Relaxed surfaces of NiPd2Te2 (P21/m)

Miller indices refer to the conventional cell with roughly a = 8.1 Å, b = 4.0 Å, c = 6.0 Å, beta = 91.0°. A slab's termination, or an adsorbate's site, needn't be the most stable one. Unless it was free, the lattice is the bulk crystal's, which may come from another functional.

A (001) slab (6 Ni, 12 Pd and 12 Te atoms), relaxed in r2SCAN:
30
Lattice="3.8032 0 0 0 8.0534 0 0 0 30.8788" pbc="T T F"
Pd 2.852 7.158 7.422
Te 0.951 5.207 7.457
Te 0.951 1.273 7.785
Pd 2.852 3.32 8.331
Ni 0.951 7.165 9.197
Ni 2.852 0.909 9.462
Pd 0.951 4.676 10.164
Te 2.852 6.693 10.751
Te 2.852 2.89 11.013
Pd 0.951 0.735 11.433
Pd 2.852 7.382 13.291
Te 0.951 5.286 13.74
Te 0.951 1.406 13.977
Pd 2.852 3.436 14.448
Ni 0.951 7.273 15.303
Ni 2.852 0.966 15.576
Pd 0.951 4.804 16.431
Te 2.852 6.833 16.901
Te 2.852 2.954 17.138
Pd 0.951 0.857 17.588
Pd 2.852 7.505 19.446
Te 0.951 5.349 19.866
Te 0.951 1.547 20.127
Pd 2.852 3.563 20.715
Ni 0.951 7.33 21.417
Ni 2.852 1.075 21.682
Pd 0.951 4.919 22.548
Te 2.852 6.967 23.094
Te 2.852 3.032 23.422
Pd 0.951 1.081 23.457
